Relaxed structures: Fm-3m YH2(111) on Fm-3m YPo(100)

5 cells of YH2(111) on 3 of YPo(100), with [1-21] along [001]; the film is strained by +3.0% and −0.8% in the plane and −0.2% along its normal. The learned potential PET-MAD placed the film on the substrate, for up to three pairs of terminations. DFT then relaxed up to 6 Å on each side of the interface, with the rest of the substrate held and the rest of the film rigid, and the same atoms of each slab alone.

The interface (40 H, 12 Po and 32 Y atoms), relaxed in r2SCAN+rVV10:
84
Lattice="4.4584 4.4584 0 -8.9167 4.4584 0 0 0 36" pbc="T T F"
Po -8.842 4.48 6.506
Po -4.384 4.48 6.506
Po 0.074 4.48 6.506
Y -2.152 2.249 7.397
Y -6.61 6.707 7.397
Y -2.152 6.707 7.397
Y -8.838 4.476 9.646
Y -4.38 4.476 9.646
Y 0.079 4.476 9.646
Po -2.161 2.248 10.471
Po -6.619 6.706 10.471
Po -2.161 6.706 10.471
Po -4.373 4.509 13.123
Po 0.106 4.531 13.125
Po -4.496 8.834 13.083
Y -2.105 2.322 13.795
Y -6.751 6.578 13.826
Y -2.141 6.755 13.883
Y -8.712 4.613 16.247
Y -4.536 4.341 16.324
Y -0.121 4.407 16.328
Po -2.259 2.138 16.889
Po 2.372 2.382 16.922
Po -2.349 6.642 17.028
H -8.511 4.665 18.443
H -4.408 3.886 18.588
H -0.507 4.393 18.635
H -1.643 0.862 19.444
Y -0.109 2.314 19.624
Y -6.415 4.232 19.63
Y -2.785 5.002 19.713
Y 0.785 5.906 19.72
Y -5.455 7.797 19.759
H -6.966 6.266 19.873
H -2.183 2.996 20.337
H -4.812 5.635 20.339
H -1.306 6.569 20.297
H 1.343 3.892 20.403
H -8.453 4.754 20.536
H -0.1 2.368 21.866
H -6.364 4.216 21.861
H -2.779 5.064 21.895
H 0.79 5.954 21.906
H -5.508 7.721 21.94
Y -2.176 3.013 22.643
Y -1.284 6.582 22.6
Y 1.353 3.905 22.696
Y -8.438 4.76 22.696
Y -4.816 5.663 22.658
H -6.92 6.271 23.35
H -1.584 0.937 23.376
H -4.239 3.611 23.378
H -0.696 4.523 23.384
H -3.334 7.167 23.391
H -2.17 3.014 24.884
H 1.397 3.906 24.884
H -8.411 4.797 24.884
H -4.845 5.689 24.884
H -1.278 6.581 24.884
Y -1.564 0.947 25.62
Y -4.239 3.622 25.62
Y -0.672 4.513 25.62
Y -6.914 6.297 25.62
Y -3.347 7.188 25.62
H -0.062 2.447 26.376
H -6.303 4.23 26.376
H -2.737 5.122 26.376
H 0.83 6.013 26.376
H -5.412 7.797 26.376
H -1.555 0.957 27.916
H -4.23 3.632 27.916
H -0.663 4.523 27.916
H -6.905 6.307 27.916
H -3.338 7.198 27.916
Y -0.051 2.454 28.575
Y -6.292 4.237 28.575
Y -2.726 5.129 28.575
Y 0.841 6.02 28.575
Y -5.401 7.804 28.575
H -2.12 3.06 29.49
H 1.447 3.951 29.49
H -8.362 4.843 29.49
H -4.795 5.735 29.49
H -1.228 6.626 29.49

The strained slab of Fm-3m YH2(111) alone (40 H and 20 Y atoms), relaxed in r2SCAN+rVV10:
60
Lattice="4.4584 4.4584 0 -8.9167 4.4584 0 0 0 24" pbc="T T F"
H -1.656 0.861 6.691
H -4.331 3.536 6.691
H -0.765 4.428 6.691
H -7.006 6.211 6.691
H -3.44 7.103 6.691
Y -0.161 2.356 7.619
Y -6.402 4.139 7.619
Y -2.836 5.031 7.619
Y 0.731 5.923 7.619
Y -5.511 7.706 7.619
H -2.222 2.97 8.217
H 1.345 3.862 8.217
H -8.464 4.753 8.217
H -4.897 5.645 8.217
H -1.33 6.537 8.217
H -0.142 2.373 9.779
H -6.383 4.156 9.779
H -2.817 5.048 9.779
H 0.75 5.939 9.779
H -5.492 7.723 9.779
Y -2.205 2.985 10.499
Y 1.362 3.876 10.499
Y -8.446 4.768 10.499
Y -4.88 5.66 10.499
Y -1.313 6.551 10.499
H -1.597 0.918 11.262
H -4.272 3.593 11.262
H -0.705 4.485 11.262
H -6.947 6.268 11.262
H -3.38 7.16 11.262
H -2.187 2.997 12.749
H 1.38 3.889 12.749
H -8.429 4.781 12.749
H -4.862 5.673 12.749
H -1.295 6.564 12.749
Y -1.581 0.93 13.485
Y -4.256 3.605 13.485
Y -0.689 4.497 13.485
Y -6.931 6.28 13.485
Y -3.364 7.172 13.485
H -0.079 2.43 14.24
H -6.321 4.213 14.24
H -2.754 5.105 14.24
H 0.813 5.997 14.24
H -5.429 7.78 14.24
H -1.572 0.94 15.78
H -4.247 3.615 15.78
H -0.681 4.507 15.78
H -6.923 6.29 15.78
H -3.356 7.182 15.78
Y -0.068 2.437 16.439
Y -6.31 4.221 16.439
Y -2.743 5.112 16.439
Y 0.824 6.004 16.439
Y -5.418 7.787 16.439
H -2.138 3.043 17.354
H 1.429 3.935 17.354
H -8.379 4.827 17.354
H -4.813 5.718 17.354
H -1.246 6.61 17.354
